Relaxed structures: Pa-3 RuTe2(100) on Fd-3m Ge(100)

2 cells of RuTe2(100) on 5 of Ge(100), with [01-1] along [01-3]; the film is strained by −1.4% and −1.4% in the plane and +0.8% along its normal. The learned potential PET-MAD placed the film on the substrate, for up to three pairs of terminations. DFT then relaxed up to 6 Å on each side of the interface, with the rest of the substrate held and the rest of the film rigid, and the same atoms of each slab alone.

The interface (80 Ge, 10 H, 28 Ru and 56 Te atoms), relaxed in r2SCAN+rVV10:
174
Lattice="4.0008 8.0016 0 -8.0016 4.0008 0 0 0 60.48" pbc="T T F"
H -2.807 2.016 7.798
H -1.188 2.007 7.803
H -6.807 6.016 7.798
H -5.189 6.008 7.803
H -2.807 6.016 7.798
H -1.188 6.008 7.803
H 1.194 6.016 7.798
H 2.812 6.008 7.803
H -2.807 10.017 7.798
H -1.188 10.009 7.803
Ge -3.996 2.009 8.742
Ge 0.005 2.009 8.742
Ge -3.996 6.01 8.742
Ge 0.005 6.01 8.742
Ge -3.996 10.011 8.742
Ge 0.003 0.008 10.12
Ge -3.997 4.009 10.12
Ge 0.003 4.009 10.12
Ge -3.997 8.01 10.12
Ge 0.003 8.01 10.12
Ge -5.998 4.005 11.529
Ge -1.997 4.005 11.529
Ge 2.004 4.005 11.529
Ge -1.997 8.006 11.529
Ge 2.004 8.006 11.529
Ge -1.999 2.005 12.95
Ge -6 6.005 12.95
Ge -1.999 6.005 12.95
Ge 2.001 6.005 12.95
Ge -2 10.006 12.95
Ge -4.001 2 14.366
Ge 0 2 14.366
Ge -4.001 6.001 14.366
Ge 0 6.001 14.366
Ge -4.001 10.002 14.366
Ge 0 0 15.781
Ge -4.001 4.001 15.781
Ge 0 4.001 15.781
Ge -4.001 8.002 15.781
Ge 0 8.002 15.781
Ge -6.001 4.001 17.195
Ge -2 4.001 17.195
Ge 2 4.001 17.195
Ge -2 8.002 17.195
Ge 2 8.002 17.195
Ge -2 2 18.61
Ge -6.001 6.001 18.61
Ge -2 6.001 18.61
Ge 2 6.001 18.61
Ge -2 10.002 18.61
Ge -4.001 2 20.024
Ge 0 2 20.024
Ge -4.001 6.001 20.024
Ge 0 6.001 20.024
Ge -4.001 10.002 20.024
Ge 0 0 21.439
Ge -4.001 4.001 21.439
Ge 0 4.001 21.439
Ge -4.001 8.002 21.439
Ge 0 8.002 21.439
Ge -6.001 4.001 22.853
Ge -2 4.001 22.853
Ge 2 4.001 22.853
Ge -2 8.002 22.853
Ge 2 8.002 22.853
Ge -2 2 24.268
Ge -6.001 6.001 24.268
Ge -2 6.001 24.268
Ge 2 6.001 24.268
Ge -2 10.002 24.268
Ge -3.995 6.074 25.613
Ge -0.019 1.984 25.745
Ge 0.017 5.935 25.694
Ge 0.017 9.908 25.679
Ge -4.04 10.109 25.686
Ge -3.968 4.025 26.877
Ge -4.085 8.094 27.01
Ge 0.057 3.973 27.2
Ge 0.111 7.872 27.159
Ge 3.891 8.022 27.269
Ge -5.907 4.071 28.336
Ge -2.048 7.966 28.314
Ge -2.072 3.923 28.437
Ge -5.922 7.841 28.652
Ge 1.934 7.952 28.951
Ge -1.239 10.011 29.419
Ge -2.918 5.98 29.478
Ge -2.802 2.213 30.046
Ge -5.394 5.788 30.028
Ge 2.498 5.64 30.302
Te -0.419 1.085 31.589
Te -0.086 4.652 31.583
Te -2.473 7.169 31.755
Te -2.145 10.636 31.756
Ru -2.024 2.973 32.375
Ru -5.982 5.11 32.438
Ru -4.119 9.121 32.406
Ru -0.017 7.055 32.574
Te -3.505 5.016 33.208
Te -6.044 7.577 33.207
Te 2.481 7.105 33.292
Te 0.007 9.56 33.265
Te -1.003 2.581 34.805
Te -3.017 8.579 34.835
Te -6.499 4.096 34.852
Te -0.51 6.06 34.862
Ru 0.998 4.083 35.651
Ru -3.002 6.077 35.651
Ru 3.005 8.093 35.674
Ru -1.005 10.09 35.664
Te -3.01 3.591 36.486
Te -5.496 6.106 36.496
Te 0.502 8.107 36.501
Te -5.02 9.6 36.494
Te -0.499 1.099 38.059
Te -0.013 4.594 38.056
Te -2.499 7.1 38.059
Te -2.014 10.595 38.056
Ru -2.003 3.088 38.888
Ru -6.006 5.083 38.891
Ru -0.005 7.084 38.891
Ru -4.004 9.09 38.888
Te -3.511 5.077 39.72
Te 2.49 7.077 39.72
Te -5.996 7.578 39.721
Te 0.005 9.578 39.721
Te -0.999 2.578 41.294
Te -6.512 4.073 41.294
Te -0.511 6.073 41.294
Te -2.999 8.579 41.294
Ru 0.993 4.084 42.124
Ru -3.007 6.088 42.123
Ru 2.995 8.088 42.123
Ru -1.007 10.085 42.124
Te -3.018 3.597 42.956
Te -5.502 6.096 42.957
Te 0.499 8.096 42.957
Te -5.018 9.598 42.956
Te -0.499 1.099 44.528
Te -0.013 4.594 44.526
Te -2.499 7.1 44.528
Te -2.014 10.595 44.526
Ru -2.003 3.088 45.357
Ru -6.006 5.083 45.361
Ru -0.005 7.084 45.361
Ru -4.004 9.09 45.357
Te -3.511 5.077 46.189
Te 2.49 7.077 46.189
Te -5.996 7.578 46.191
Te 0.005 9.578 46.191
Te -0.999 2.578 47.764
Te -6.512 4.073 47.763
Te -0.511 6.073 47.763
Te -2.999 8.579 47.764
Ru 0.997 4.085 48.594
Ru -3.014 6.082 48.593
Ru 2.988 8.083 48.593
Ru -1.003 10.086 48.594
Te -3.045 3.613 49.4
Te -5.496 6.128 49.4
Te 0.505 8.129 49.4
Te -5.045 9.614 49.4
Te -0.514 1.121 51.065
Te -0.024 4.62 51.062
Te -2.514 7.122 51.065
Te -2.025 10.621 51.062
Ru -2.088 3.123 51.667
Ru -5.969 5.165 51.669
Ru 0.033 7.166 51.669
Ru -4.088 9.124 51.667
Te -3.525 5.045 52.683
Te 2.476 7.046 52.683
Te -5.969 7.566 52.679
Te 0.032 9.567 52.679

The strained slab of Pa-3 RuTe2(100) alone (28 Ru and 56 Te atoms), relaxed in r2SCAN+rVV10:
84
Lattice="4.0008 8.0016 0 -8.0016 4.0008 0 0 0 34.56" pbc="T T F"
Te -0.529 1.147 6.752
Te -0.088 4.629 6.753
Te -2.529 7.149 6.752
Te -2.088 10.63 6.753
Ru -1.987 3.052 7.725
Ru -6.064 5.027 7.725
Ru -0.063 7.027 7.725
Ru -3.987 9.053 7.725
Te -3.534 5.055 8.373
Te 2.467 7.056 8.373
Te -6.028 7.558 8.373
Te -0.027 9.558 8.373
Te -1.023 2.562 9.994
Te -6.541 4.057 9.994
Te -0.54 6.057 9.994
Te -3.024 8.563 9.994
Ru 0.959 4.082 10.806
Ru -3.037 6.085 10.806
Ru 2.964 8.085 10.806
Ru -1.042 10.083 10.806
Te -3.052 3.587 11.645
Te -5.533 6.094 11.646
Te 0.468 8.094 11.646
Te -5.052 9.589 11.645
Te -0.534 1.093 13.212
Te -0.048 4.588 13.21
Te -2.534 7.094 13.212
Te -2.049 10.589 13.21
Ru -2.039 3.082 14.041
Ru -6.041 5.077 14.045
Ru -0.04 7.078 14.045
Ru -4.039 9.083 14.041
Te -3.546 5.071 14.873
Te 2.455 7.071 14.873
Te -6.031 7.571 14.875
Te -0.03 9.572 14.875
Te -1.034 2.571 16.448
Te -6.547 4.067 16.447
Te -0.546 6.067 16.447
Te -3.035 8.572 16.448
Ru 0.958 4.078 17.277
Ru -3.042 6.081 17.277
Ru 2.959 8.082 17.277
Ru -1.043 10.079 17.277
Te -3.053 3.59 18.11
Te -5.538 6.089 18.11
Te 0.464 8.09 18.11
Te -5.053 9.591 18.11
Te -0.534 1.093 19.682
Te -0.048 4.588 19.679
Te -2.534 7.094 19.682
Te -2.049 10.589 19.679
Ru -2.039 3.082 20.51
Ru -6.041 5.077 20.514
Ru -0.04 7.078 20.514
Ru -4.039 9.083 20.51
Te -3.546 5.071 21.343
Te 2.455 7.071 21.343
Te -6.031 7.571 21.344
Te -0.03 9.572 21.344
Te -1.034 2.571 22.917
Te -6.547 4.067 22.916
Te -0.546 6.067 22.916
Te -3.035 8.572 22.917
Ru 0.962 4.079 23.747
Ru -3.049 6.076 23.747
Ru 2.952 8.076 23.747
Ru -1.039 10.08 23.747
Te -3.08 3.606 24.553
Te -5.531 6.122 24.554
Te 0.47 8.123 24.554
Te -5.08 9.608 24.553
Te -0.549 1.114 26.218
Te -0.059 4.614 26.215
Te -2.549 7.115 26.218
Te -2.06 10.615 26.215
Ru -2.123 3.117 26.821
Ru -6.004 5.159 26.823
Ru -0.003 7.159 26.823
Ru -4.124 9.118 26.821
Te -3.561 5.039 27.836
Te 2.441 7.039 27.836
Te -6.005 7.56 27.832
Te -0.003 9.56 27.832
